Relaxed surfaces of Rh (Fm-3m)

Miller indices refer to the conventional cell with roughly a = 3.8 Å. A slab's termination, or an adsorbate's site, needn't be the most stable one. Unless it was free, the lattice is the bulk crystal's, which may come from another functional.

A (111) slab with H2O added as an adsorbate (H2ORh28), relaxed in r2SCAN with the first 14 atoms held:
31
Lattice="-1.3435 6.981 0 -6.7174 2.327 0 0 0 20.9217" pbc="T T F"
Rh 0 0 5.981
Rh -4.03 2.327 5.981
Rh -1.343 2.327 5.981
Rh -5.374 4.654 5.981
Rh -2.687 4.654 5.981
Rh -6.717 6.981 5.981
Rh -4.03 6.981 5.981
Rh -2.687 1.551 8.136
Rh -6.717 3.878 8.136
Rh -4.03 3.878 8.136
Rh -1.343 3.878 8.136
Rh -5.374 6.205 8.136
Rh -2.687 6.205 8.136
Rh -6.717 8.532 8.136
Rh -1.34 0.772 10.303
Rh -5.382 3.098 10.308
Rh -2.688 3.101 10.278
Rh -6.718 5.428 10.283
Rh -4.031 5.429 10.283
Rh -1.344 5.435 10.302
Rh -5.375 7.758 10.282
Rh -4.016 2.326 12.442
Rh -1.349 2.341 12.442
Rh -2.695 4.643 12.439
Rh -5.369 4.667 12.444
Rh -6.708 6.972 12.442
Rh -4.042 6.978 12.443
Rh -6.711 2.33 12.512
O -1.43 6.933 14.796
H -0.954 0.364 14.922
H -1.583 5.985 14.921

A (111) slab with NH3 added as an adsorbate (H3NRh28), relaxed in r2SCAN with the first 14 atoms held:
32
Lattice="-1.3435 6.981 0 -6.7174 2.327 0 0 0 20.9217" pbc="T T F"
Rh 0 0 5.981
Rh -4.03 2.327 5.981
Rh -1.343 2.327 5.981
Rh -5.374 4.654 5.981
Rh -2.687 4.654 5.981
Rh -6.717 6.981 5.981
Rh -4.03 6.981 5.981
Rh -2.687 1.551 8.136
Rh -6.717 3.878 8.136
Rh -4.03 3.878 8.136
Rh -1.343 3.878 8.136
Rh -5.374 6.205 8.136
Rh -2.687 6.205 8.136
Rh -6.717 8.532 8.136
Rh -1.344 0.777 10.284
Rh -5.366 3.1 10.31
Rh -2.694 3.097 10.31
Rh -6.717 5.43 10.283
Rh -4.032 5.429 10.284
Rh -1.342 5.429 10.284
Rh -5.375 7.766 10.31
Rh -1.327 2.324 12.44
Rh -5.379 4.67 12.44
Rh -2.683 4.669 12.441
Rh -6.728 6.969 12.44
Rh -4.02 6.971 12.441
Rh -1.358 6.978 12.442
Rh -4.03 2.327 12.558
N -4.031 2.327 14.693
H -4.864 2.797 15.029
H -3.207 2.812 15.03
H -5.366 8.35 15.028
